Relaxed surfaces of Sr2Hf3O8 (C2/m)

Miller indices refer to the conventional cell with roughly a = 12.0 Å, b = 6.5 Å, c = 5.5 Å, beta = 110.7°. A slab's termination, or an adsorbate's site, needn't be the most stable one. Unless it was free, the lattice is the bulk crystal's, which may come from another functional.

A (100) slab (6 Hf, 16 O and 4 Sr atoms), relaxed in r2SCAN:
26
Lattice="5.4512 0 0 0 6.5152 0 0 0 25.831" pbc="T T F"
Sr 3.296 0 8.037
O 0.025 0 8.886
O 2.413 1.797 9.09
O 5.155 3.258 9.099
O 2.413 4.718 9.09
Hf 0.646 1.576 10.103
Hf 0.646 4.939 10.103
Hf 3.384 3.258 10.182
O 1.286 0 11.238
O 1.528 3.258 11.2
O 4.411 1.829 11.297
O 4.411 4.687 11.297
Sr 3.39 0 12.583
Sr 5.417 3.258 13.248
O 4.395 1.429 14.534
O 4.395 5.086 14.534
O 1.827 0 14.631
O 2.069 3.258 14.593
Hf 5.422 0 15.65
Hf 2.709 1.681 15.728
Hf 2.709 4.834 15.728
O 3.652 0 16.732
O 0.943 1.46 16.741
O 0.943 5.055 16.741
O 3.33 3.258 16.946
Sr 0.059 3.258 17.794

A (31-1) slab (12 Hf, 32 O and 8 Sr atoms), relaxed in r2SCAN:
52
Lattice="7.2549 0 0 0.4043 8.4853 0 0 0 27.3432" pbc="T T F"
O 5.028 5.151 7.793
O 0.888 5.824 7.766
O 4.93 8.097 8.111
Hf 6.419 6.562 8.279
Sr 2.587 7.357 8.75
Sr 1.419 3.807 8.92
O 7.456 8.31 8.914
Hf 5.513 1.057 9.087
O 3.736 2.412 9.256
O 6.451 2.865 9.311
Hf 4.873 4.247 9.507
O 3.138 5.286 10.039
O 6.221 5.712 10.077
O 2.17 0.173 10.915
O 5.17 0.807 10.997
Hf 3.317 1.801 11.292
O 1.831 3.203 11.412
O 4.538 3.575 11.686
Sr 6.833 2.512 12.107
Hf 2.953 4.879 12.073
Sr 6.259 7.179 12.069
O 1.277 6.099 12.462
O 3.961 6.565 12.716
Hf 2.41 7.951 12.811
O 0.216 0.415 13.235
O 3.219 1.052 13.192
O 2.709 4.448 14.108
O 6.961 3.811 14.151
Hf 0.919 5.397 14.532
O 6.623 6.783 14.627
O 2.053 7.25 14.881
Sr 3.348 2.351 15.236
Sr 4.326 6.17 15.274
Hf 7.631 8.47 15.27
O 5.642 1.288 15.657
O 1.094 1.66 15.931
Hf 6.864 3.062 16.051
O 5.01 4.056 16.346
O 0.756 4.69 16.428
O 4.364 7.637 17.266
O 7.446 8.062 17.305
Hf 5.307 0.617 17.836
O 3.729 1.998 18.032
O 6.444 2.451 18.087
Hf 4.667 3.806 18.256
Sr 1.506 1.056 18.424
O 3.128 5.039 18.429
Sr 0.742 5.991 18.594
Hf 4.165 6.787 19.064
O 5.655 5.251 19.232
O 2.442 7.524 19.577
O 5.556 8.198 19.55
